Relaxed surfaces of CoRhGe2 (P21)

Miller indices refer to the conventional cell with roughly a = 4.8 Å, b = 4.8 Å, c = 4.8 Å, beta = 90.0°. A slab's termination, or an adsorbate's site, needn't be the most stable one. Unless it was free, the lattice is the bulk crystal's, which may come from another functional.

A (10-1) slab (6 Co, 12 Ge and 6 Rh atoms), relaxed in RPBE:
24
Lattice="4.8182 0 0 0 6.8536 0 0 0 23.9989" pbc="T T F"
Ge 0.684 2.991 7.211
Ge 1.789 5.543 7.695
Co 3.039 3.469 7.949
Rh 1.702 1.043 8.613
Rh 4.254 5.974 8.578
Ge 4.043 1.546 9.199
Co 0.66 3.571 9.557
Ge 3.193 4.342 10.092
Ge 0.788 6.121 10.588
Ge 1.651 1.974 11.071
Co 3.041 0.007 11.185
Rh 4.163 2.599 11.872
Rh 1.754 4.372 12.127
Co 0.632 0.11 12.814
Ge 4.06 4.997 12.928
Ge 3.197 0.85 13.411
Ge 0.784 2.629 13.907
Co 3.069 3.4 14.442
Ge 1.633 5.425 14.8
Rh 1.844 0.996 15.421
Rh 4.111 5.928 15.386
Co 0.63 3.502 16.05
Ge 4.198 1.428 16.304
Ge 3.094 3.979 16.788

A (10-1) slab with H added as an adsorbate (12 Co, 24 Ge, 1 H and 12 Rh atoms), relaxed in RPBE with the first 32 atoms held:
49
Lattice="4.8182 6.8536 0 -4.8182 6.8536 0 0 0 23.9989" pbc="T T F"
Ge 0.684 2.991 5.961
Ge 0.684 9.845 5.961
Ge -3.029 5.543 6.445
Ge 1.789 5.543 6.445
Co -1.779 3.469 6.699
Co -1.779 10.322 6.699
Rh -0.565 5.974 7.328
Rh -0.565 12.828 7.328
Rh -3.116 7.896 7.363
Rh 1.702 7.896 7.363
Ge -0.776 1.546 7.949
Ge -0.776 8.399 7.949
Co 0.66 3.571 8.307
Co 0.66 10.424 8.307
Ge -1.625 4.342 8.842
Ge -1.625 11.195 8.842
Ge -4.03 6.121 9.338
Ge 0.788 6.121 9.338
Ge -3.167 8.827 9.821
Ge 1.651 8.827 9.821
Co -1.777 6.861 9.935
Co 3.041 6.861 9.935
Rh -0.655 2.599 10.622
Rh -0.655 9.453 10.622
Rh -3.064 4.372 10.877
Rh 1.754 4.372 10.877
Co -4.186 6.964 11.564
Co 0.632 6.964 11.564
Ge -0.758 4.997 11.678
Ge -0.758 11.85 11.678
Ge -1.621 7.703 12.161
Ge 3.197 7.703 12.161
Ge 0.78 2.657 12.672
Ge 0.784 9.488 12.652
Co -1.741 3.402 13.192
Co -1.748 10.279 13.226
Ge -3.179 5.439 13.523
Ge 1.626 5.425 13.541
Rh -0.712 5.951 14.124
Rh 4.116 5.98 14.13
Rh -2.983 7.863 14.156
Rh 1.833 7.856 14.172
Co 0.688 10.366 14.801
Co 0.56 3.512 14.851
Ge -0.636 8.309 15.025
Ge -0.636 1.45 15.056
Ge -1.74 4.019 15.536
Ge -1.558 10.961 15.555
H 1.594 3.725 16.107

A (10-1) slab with H added as an adsorbate (12 Co, 24 Ge, 1 H and 12 Rh atoms), relaxed in RPBE with the first 32 atoms held:
49
Lattice="4.8182 6.8536 0 -4.8182 6.8536 0 0 0 23.9989" pbc="T T F"
Ge 0.684 2.991 5.961
Ge 0.684 9.845 5.961
Ge -3.029 5.543 6.445
Ge 1.789 5.543 6.445
Co -1.779 3.469 6.699
Co -1.779 10.322 6.699
Rh -0.565 5.974 7.328
Rh -0.565 12.828 7.328
Rh -3.116 7.896 7.363
Rh 1.702 7.896 7.363
Ge -0.776 1.546 7.949
Ge -0.776 8.399 7.949
Co 0.66 3.571 8.307
Co 0.66 10.424 8.307
Ge -1.625 4.342 8.842
Ge -1.625 11.195 8.842
Ge -4.03 6.121 9.338
Ge 0.788 6.121 9.338
Ge -3.167 8.827 9.821
Ge 1.651 8.827 9.821
Co -1.777 6.861 9.935
Co 3.041 6.861 9.935
Rh -0.655 2.599 10.622
Rh -0.655 9.453 10.622
Rh -3.064 4.372 10.877
Rh 1.754 4.372 10.877
Co -4.186 6.964 11.564
Co 0.632 6.964 11.564
Ge -0.758 4.997 11.678
Ge -0.758 11.85 11.678
Ge -1.621 7.703 12.161
Ge 3.197 7.703 12.161
Ge 0.781 2.625 12.644
Ge 0.737 9.513 12.711
Co -1.768 3.398 13.192
Co -1.768 10.288 13.212
Ge -3.145 5.436 13.462
Ge 1.675 5.382 13.664
Rh 4.205 6.001 14.078
Rh -0.705 5.868 14.166
Rh 1.81 7.829 14.169
Rh -2.926 7.887 14.19
Co 0.511 3.432 14.803
Co 0.483 10.377 14.899
Ge -0.671 1.406 15.078
Ge -0.532 8.136 15.141
H -0.179 11.804 15.436
Ge -1.83 3.956 15.543
Ge -1.999 10.245 15.634

A (10-1) slab with H added as an adsorbate (12 Co, 24 Ge, 1 H and 12 Rh atoms), relaxed in RPBE with the first 32 atoms held:
49
Lattice="4.8182 6.8536 0 -4.8182 6.8536 0 0 0 23.9989" pbc="T T F"
Ge 0.684 2.991 5.961
Ge 0.684 9.845 5.961
Ge -3.029 5.543 6.445
Ge 1.789 5.543 6.445
Co -1.779 3.469 6.699
Co -1.779 10.322 6.699
Rh -0.565 5.974 7.328
Rh -0.565 12.828 7.328
Rh -3.116 7.896 7.363
Rh 1.702 7.896 7.363
Ge -0.776 1.546 7.949
Ge -0.776 8.399 7.949
Co 0.66 3.571 8.307
Co 0.66 10.424 8.307
Ge -1.625 4.342 8.842
Ge -1.625 11.195 8.842
Ge -4.03 6.121 9.338
Ge 0.788 6.121 9.338
Ge -3.167 8.827 9.821
Ge 1.651 8.827 9.821
Co -1.777 6.861 9.935
Co 3.041 6.861 9.935
Rh -0.655 2.599 10.622
Rh -0.655 9.453 10.622
Rh -3.064 4.372 10.877
Rh 1.754 4.372 10.877
Co -4.186 6.964 11.564
Co 0.632 6.964 11.564
Ge -0.758 4.997 11.678
Ge -0.758 11.85 11.678
Ge -1.621 7.703 12.161
Ge 3.197 7.703 12.161
Ge 0.792 2.655 12.653
Ge 0.782 9.511 12.666
Co -1.742 3.42 13.194
Co -1.743 10.302 13.203
Ge -3.177 5.446 13.535
Ge 1.642 5.439 13.57
Rh -0.708 5.942 14.142
Rh 4.135 5.997 14.215
Rh -2.947 7.883 14.165
Rh 1.852 7.873 14.169
Co 0.617 3.531 14.801
Co 0.599 10.393 14.807
Ge -0.615 1.499 15.05
Ge -0.585 8.268 15.066
Ge -1.742 4.014 15.545
Ge -1.801 10.693 15.586
H 3.836 5.702 15.781

A (10-1) slab with S added as an adsorbate (12 Co, 24 Ge, 12 Rh and 1 S atoms), relaxed in RPBE with the first 32 atoms held:
49
Lattice="4.8182 6.8536 0 -4.8182 6.8536 0 0 0 23.9989" pbc="T T F"
Ge 0.684 2.991 5.961
Ge 0.684 9.845 5.961
Ge -3.029 5.543 6.445
Ge 1.789 5.543 6.445
Co -1.779 3.469 6.699
Co -1.779 10.322 6.699
Rh -0.565 5.974 7.328
Rh -0.565 12.828 7.328
Rh -3.116 7.896 7.363
Rh 1.702 7.896 7.363
Ge -0.776 1.546 7.949
Ge -0.776 8.399 7.949
Co 0.66 3.571 8.307
Co 0.66 10.424 8.307
Ge -1.625 4.342 8.842
Ge -1.625 11.195 8.842
Ge -4.03 6.121 9.338
Ge 0.788 6.121 9.338
Ge -3.167 8.827 9.821
Ge 1.651 8.827 9.821
Co -1.777 6.861 9.935
Co 3.041 6.861 9.935
Rh -0.655 2.599 10.622
Rh -0.655 9.453 10.622
Rh -3.064 4.372 10.877
Rh 1.754 4.372 10.877
Co -4.186 6.964 11.564
Co 0.632 6.964 11.564
Ge -0.758 4.997 11.678
Ge -0.758 11.85 11.678
Ge -1.621 7.703 12.161
Ge 3.197 7.703 12.161
Ge 0.793 9.494 12.632
Ge 0.757 2.694 12.713
Co -1.719 3.387 13.209
Co -1.756 10.328 13.273
Ge -3.161 5.461 13.493
Ge 1.628 5.406 13.581
Rh -0.715 5.962 14.098
Rh 4.156 6.026 14.111
Rh 1.793 7.837 14.145
Rh -2.986 7.887 14.142
Co 0.742 10.367 14.791
Ge -0.718 1.464 15.037
Co 0.46 3.491 14.969
Ge -0.629 8.326 14.996
Ge -1.808 4.077 15.553
Ge -1.339 11.048 15.602
S 1.673 3.702 16.789

A (10-1) slab with S added as an adsorbate (12 Co, 24 Ge, 12 Rh and 1 S atoms), relaxed in RPBE with the first 32 atoms held:
49
Lattice="4.8182 6.8536 0 -4.8182 6.8536 0 0 0 23.9989" pbc="T T F"
Ge 0.684 2.991 5.961
Ge 0.684 9.845 5.961
Ge -3.029 5.543 6.445
Ge 1.789 5.543 6.445
Co -1.779 3.469 6.699
Co -1.779 10.322 6.699
Rh -0.565 5.974 7.328
Rh -0.565 12.828 7.328
Rh -3.116 7.896 7.363
Rh 1.702 7.896 7.363
Ge -0.776 1.546 7.949
Ge -0.776 8.399 7.949
Co 0.66 3.571 8.307
Co 0.66 10.424 8.307
Ge -1.625 4.342 8.842
Ge -1.625 11.195 8.842
Ge -4.03 6.121 9.338
Ge 0.788 6.121 9.338
Ge -3.167 8.827 9.821
Ge 1.651 8.827 9.821
Co -1.777 6.861 9.935
Co 3.041 6.861 9.935
Rh -0.655 2.599 10.622
Rh -0.655 9.453 10.622
Rh -3.064 4.372 10.877
Rh 1.754 4.372 10.877
Co -4.186 6.964 11.564
Co 0.632 6.964 11.564
Ge -0.758 4.997 11.678
Ge -0.758 11.85 11.678
Ge -1.621 7.703 12.161
Ge 3.197 7.703 12.161
Ge 0.809 9.467 12.614
Ge 0.773 2.626 12.664
Co -1.749 3.382 13.186
Co -1.732 10.283 13.212
Ge -3.159 5.485 13.514
Ge 1.629 5.341 13.569
Rh -0.716 5.95 14.103
Rh 1.803 7.764 14.123
Rh 4.14 5.962 14.154
Rh -2.927 7.968 14.287
Co 0.809 10.335 14.763
Co 0.412 3.393 14.865
Ge -0.789 1.402 15.047
Ge -0.496 8.272 15.011
Ge -1.788 4.101 15.547
Ge -1.27 10.912 15.581
S 1.789 2.711 16.355

A (10-1) slab (12 Co, 24 Ge and 12 Rh atoms), relaxed in RPBE with the first 32 atoms held:
48
Lattice="4.8182 6.8536 0 -4.8182 6.8536 0 0 0 23.9989" pbc="T T F"
Ge 0.684 2.991 5.961
Ge 0.684 9.845 5.961
Ge -3.029 5.543 6.445
Ge 1.789 5.543 6.445
Co -1.779 3.469 6.699
Co -1.779 10.322 6.699
Rh -0.565 5.974 7.328
Rh -0.565 12.828 7.328
Rh -3.116 7.896 7.363
Rh 1.702 7.896 7.363
Ge -0.776 1.546 7.949
Ge -0.776 8.399 7.949
Co 0.66 3.571 8.307
Co 0.66 10.424 8.307
Ge -1.625 4.342 8.842
Ge -1.625 11.195 8.842
Ge -4.03 6.121 9.338
Ge 0.788 6.121 9.338
Ge -3.167 8.827 9.821
Ge 1.651 8.827 9.821
Co -1.777 6.861 9.935
Co 3.041 6.861 9.935
Rh -0.655 2.599 10.622
Rh -0.655 9.453 10.622
Rh -3.064 4.372 10.877
Rh 1.754 4.372 10.877
Co -4.186 6.964 11.564
Co 0.632 6.964 11.564
Ge -0.758 4.997 11.678
Ge -0.758 11.85 11.678
Ge -1.621 7.703 12.161
Ge 3.197 7.703 12.161
Ge 0.784 2.635 12.655
Ge 0.783 9.49 12.655
Co -1.748 3.404 13.196
Co -1.748 10.258 13.196
Ge -3.188 5.431 13.544
Ge 1.63 5.43 13.544
Rh -0.708 5.936 14.131
Rh 4.109 5.936 14.131
Rh -2.978 7.857 14.171
Rh 1.84 7.857 14.169
Co 0.629 3.509 14.797
Co 0.629 10.363 14.797
Ge -0.622 1.438 15.048
Ge -0.621 8.291 15.051
Ge -1.725 3.99 15.539
Ge -1.724 10.844 15.539
